Relaxed structures from a DFT study of Ta(NMe2)5 adsorbed on TiN(111), with a full layer of NH in the places of the next N

They can include metastable forms and reference structures, such as a clean host or a free molecule. Learned potentials proposed many of the starting structures, and made any amorphous part.

A slab (C10H49N81O19TaTi76), relaxed in vdW-DF2 with the first 76 atoms held:
236
Lattice="13.3432 0 0 -6.6716 11.5556 0 0 0 34.8432" pbc="T T F"
O 1.756 0.203 5.124
O 7.023 0.811 5.124
O 12.289 1.419 5.124
O 4.214 2.027 5.124
O 9.48 2.636 5.124
O 1.405 3.243 5.124
O 6.671 3.852 5.124
O -1.405 4.46 5.124
O 3.862 5.069 5.124
O 9.13 5.676 5.124
O 1.054 6.285 5.124
O 6.321 6.893 5.124
O -1.756 7.5 5.124
O 3.511 8.109 5.124
O -4.564 8.717 5.124
O 0.702 9.326 5.124
O 5.97 9.933 5.124
O -2.107 10.542 5.124
O 3.16 11.15 5.124
Ti 3.511 0.406 6.098
Ti 8.778 1.014 6.098
Ti 0.702 1.622 6.098
Ti 5.97 2.23 6.098
Ti 11.236 2.838 6.098
Ti 3.16 3.446 6.098
Ti 8.427 4.055 6.098
Ti 0.351 4.663 6.098
Ti 5.618 5.271 6.098
Ti -2.457 5.879 6.098
Ti 2.809 6.487 6.098
Ti 8.076 7.096 6.098
Ti 0 7.703 6.098
Ti 5.267 8.312 6.098
Ti -2.809 8.92 6.098
Ti 2.458 9.529 6.098
Ti -5.618 10.136 6.098
Ti -0.352 10.745 6.098
Ti 4.916 11.353 6.098
N 0 0 7.348
N 5.268 0.609 7.348
N 10.534 1.216 7.348
N 2.458 1.824 7.348
N 7.725 2.433 7.348
N -0.352 3.041 7.348
N 4.916 3.649 7.348
N 10.183 4.257 7.348
N 2.107 4.866 7.348
N 7.373 5.473 7.348
N -0.702 6.082 7.348
N 4.564 6.69 7.348
N -3.511 7.299 7.348
N 1.756 7.906 7.348
N 7.023 8.515 7.348
N -1.054 9.123 7.348
N 4.214 9.73 7.348
N -3.862 10.339 7.348
N 1.405 10.947 7.348
Ti 1.756 0.203 8.597
Ti 7.023 0.811 8.597
Ti 12.289 1.419 8.597
Ti 4.214 2.027 8.597
Ti 9.48 2.636 8.597
Ti 1.405 3.243 8.597
Ti 6.671 3.852 8.597
Ti -1.405 4.46 8.597
Ti 3.862 5.069 8.597
Ti 9.13 5.676 8.597
Ti 1.054 6.285 8.597
Ti 6.321 6.893 8.597
Ti -1.756 7.5 8.597
Ti 3.511 8.109 8.597
Ti -4.564 8.717 8.597
Ti 0.702 9.326 8.597
Ti 5.97 9.933 8.597
Ti -2.107 10.542 8.597
Ti 3.16 11.15 8.597
N 3.512 0.406 9.847
N 8.779 1.014 9.847
N 0.703 1.622 9.846
N 5.969 2.23 9.847
N 11.236 2.838 9.846
N 3.16 3.447 9.847
N 8.428 4.055 9.847
N 0.351 4.663 9.847
N 5.618 5.271 9.847
N -2.458 5.88 9.847
N 2.809 6.488 9.847
N 8.077 7.096 9.847
N 0 7.704 9.847
N 5.268 8.312 9.847
N -2.809 8.921 9.847
N 2.458 9.529 9.847
N -5.617 10.137 9.847
N -0.351 10.745 9.847
N 4.916 11.353 9.846
Ti 0.001 -0.001 11.101
Ti 5.268 0.607 11.102
Ti 10.536 1.217 11.1
Ti 2.459 1.824 11.101
Ti 7.727 2.432 11.099
Ti -0.349 3.041 11.098
Ti 4.916 3.65 11.101
Ti 10.186 4.259 11.1
Ti 2.108 4.866 11.102
Ti 7.375 5.476 11.1
Ti -0.7 6.083 11.1
Ti 4.565 6.691 11.1
Ti -3.51 7.298 11.103
Ti 1.756 7.908 11.1
Ti 7.024 8.516 11.101
Ti -1.053 9.123 11.101
Ti 4.214 9.732 11.098
Ti -3.862 10.339 11.101
Ti 1.406 10.948 11.102
N 1.757 0.202 12.346
N 7.024 0.811 12.346
N 12.29 1.419 12.344
N 4.213 2.027 12.346
N 9.481 2.635 12.344
N 1.405 3.244 12.345
N 6.672 3.853 12.343
N -1.403 4.461 12.344
N 3.862 5.069 12.346
N 9.13 5.678 12.346
N 1.053 6.285 12.346
N 6.322 6.893 12.345
N -1.755 7.502 12.347
N 3.511 8.111 12.343
N -4.564 8.718 12.347
N 0.703 9.325 12.346
N 5.97 9.935 12.345
N -2.107 10.542 12.347
N 3.161 11.151 12.346
Ti 3.512 0.408 13.616
Ti 8.779 1.015 13.618
Ti 0.701 1.622 13.61
Ti 5.97 2.23 13.612
Ti 11.237 2.837 13.609
Ti 3.161 3.448 13.617
Ti 8.429 4.058 13.609
Ti 0.349 4.662 13.613
Ti 5.616 5.273 13.614
Ti -2.458 5.882 13.615
Ti 2.808 6.487 13.613
Ti 8.077 7.097 13.618
Ti 0.001 7.704 13.616
Ti 5.27 8.315 13.607
Ti -2.807 8.924 13.615
Ti 2.461 9.527 13.613
Ti -5.615 10.139 13.617
Ti -0.348 10.745 13.614
Ti 4.916 11.351 13.613
N 0 0.001 14.694
N 5.27 0.609 14.693
N 10.535 1.217 14.694
N 2.456 1.826 14.691
N 7.725 2.439 14.689
N -0.352 3.04 14.694
N 4.918 3.648 14.693
N 10.186 4.255 14.685
N 2.107 4.865 14.695
N 7.372 5.473 14.693
N -0.702 6.081 14.696
N 4.565 6.694 14.685
N -3.51 7.298 14.697
N 1.758 7.906 14.696
N 7.023 8.515 14.696
N -1.052 9.124 14.697
N 4.215 9.73 14.694
N -3.861 10.341 14.698
N 1.406 10.947 14.694
H 0 0.002 15.714
H 5.28 0.597 15.712
H 10.549 1.211 15.713
H 2.438 1.827 15.71
H 7.727 2.459 15.707
H -0.351 3.037 15.713
H 4.923 3.635 15.712
H 10.204 4.243 15.702
H 2.098 4.868 15.715
H 7.368 5.46 15.712
H -0.701 6.08 15.716
H 4.56 6.731 15.701
H -3.504 7.306 15.717
H 1.76 7.906 15.716
H 7.021 8.516 15.717
H -1.05 9.124 15.717
H 4.218 9.729 15.714
H -3.859 10.339 15.718
H 1.412 10.927 15.713
H 8.978 5.276 17.232
H 3.931 1.322 17.287
H 5.565 5.421 17.33
H 7.281 1.085 17.41
H 3.815 5.174 17.444
H 9.03 1.363 17.46
H 9.155 3.622 17.838
H 3.719 2.972 17.887
C 4.709 5.499 18.001
C 8.157 1.058 18.059
C 9.007 4.656 18.14
C 3.883 1.944 18.194
H 4.556 6.564 18.248
H 7.469 6.817 18.206
H -1.271 11.334 18.348
H 8.332 0.012 18.361
H 9.883 4.981 18.722
H 3.006 1.606 18.768
N 7.764 4.814 18.923
N 5.119 1.809 18.989
N 7.969 1.928 19.226
N 4.92 4.695 19.208
C 7.563 6.262 19.153
C 5.316 0.371 19.273
H 10.072 2.208 19.548
Ta 6.448 3.319 19.572
H 2.828 4.419 19.593
H 6.671 6.445 19.749
H 8.431 6.68 19.684
H -2.222 11.533 19.826
H 6.21 0.206 19.869
C 9.168 1.877 20.083
C 3.741 4.789 20.087
H 9.354 0.847 20.424
H 3.553 5.837 20.368
H 9.045 2.511 20.962
H 3.888 4.211 21
N 6.465 3.355 21.586
H 5.524 1.472 21.839
H 7.413 5.246 21.752
C 5.945 2.275 22.441
C 6.999 4.468 22.391
H 6.211 4.913 23.015
H 6.742 1.856 23.07
H 5.157 2.652 23.108
H 7.796 4.116 23.061
